Relaxed surfaces of Sr2SnO4 (Cmce)

Miller indices refer to the conventional cell with roughly a = 5.7 Å, b = 12.6 Å, c = 5.8 Å. A slab's termination, or an adsorbate's site, needn't be the most stable one. Unless it was free, the lattice is the bulk crystal's, which may come from another functional.

A (010) slab (16 O, 4 Sn and 8 Sr atoms), relaxed in r2SCAN:
28
Lattice="5.7173 0 0 0 5.8066 0 0 0 25.7498" pbc="T T F"
O 2.802 3.201 7.669
O 5.661 5.488 7.669
Sr 0.216 3.015 7.835
Sr 3.074 5.674 7.835
O 1.712 1.206 9.467
O 4.57 1.676 9.467
Sn 2.912 2.887 9.684
Sn 0.053 5.802 9.684
O 1.257 4.124 9.913
O 4.116 4.565 9.913
Sr 2.792 0.056 11.584
Sr 5.651 2.826 11.584
O 0.095 0.268 11.731
O 2.953 2.615 11.731
O 5.615 3.171 13.994
O 2.756 5.518 13.994
Sr 2.917 2.959 14.142
Sr 0.058 5.73 14.142
O 4.452 1.221 15.813
O 1.593 1.662 15.813
Sn 5.656 2.899 16.042
Sn 2.797 5.79 16.042
O 3.997 4.109 16.259
O 1.139 4.579 16.259
Sr 5.494 0.111 17.891
Sr 2.635 2.771 17.891
O 2.907 0.298 18.057
O 0.048 2.585 18.057

A (001) slab (16 O, 4 Sn and 8 Sr atoms), relaxed in r2SCAN:
28
Lattice="5.7173 0 0 -2.8587 6.2678 0 0 0 27.0132" pbc="T T F"
O 1.005 6.206 8.113
O 0.266 1.962 8.882
Sr 2.769 1.856 9.073
Sn 5.537 0.029 9.162
Sr -0.087 4.348 9.193
O 3.021 4.292 9.28
O 1.584 0.096 10.405
O 4.52 0.229 10.893
O 0.087 4.216 11.765
Sr 2.846 4.44 11.951
Sn -0.001 6.25 12.036
Sr 0.121 1.853 12.179
O 2.772 2.036 12.269
O -1.574 6.061 13.349
O 1.285 6.061 13.664
O -0.086 2.036 14.744
Sr 2.98 1.853 14.834
Sn 2.857 6.25 14.978
Sr -0.012 4.44 15.063
O 2.946 4.216 15.248
O 1.661 0.229 16.121
O 4.443 0.096 16.608
O 0.162 4.292 17.733
Sr 2.772 4.348 17.821
Sn 2.679 0.029 17.851
Sr -0.09 1.856 17.94
O 3.124 1.962 18.132
O -1.853 6.206 18.9
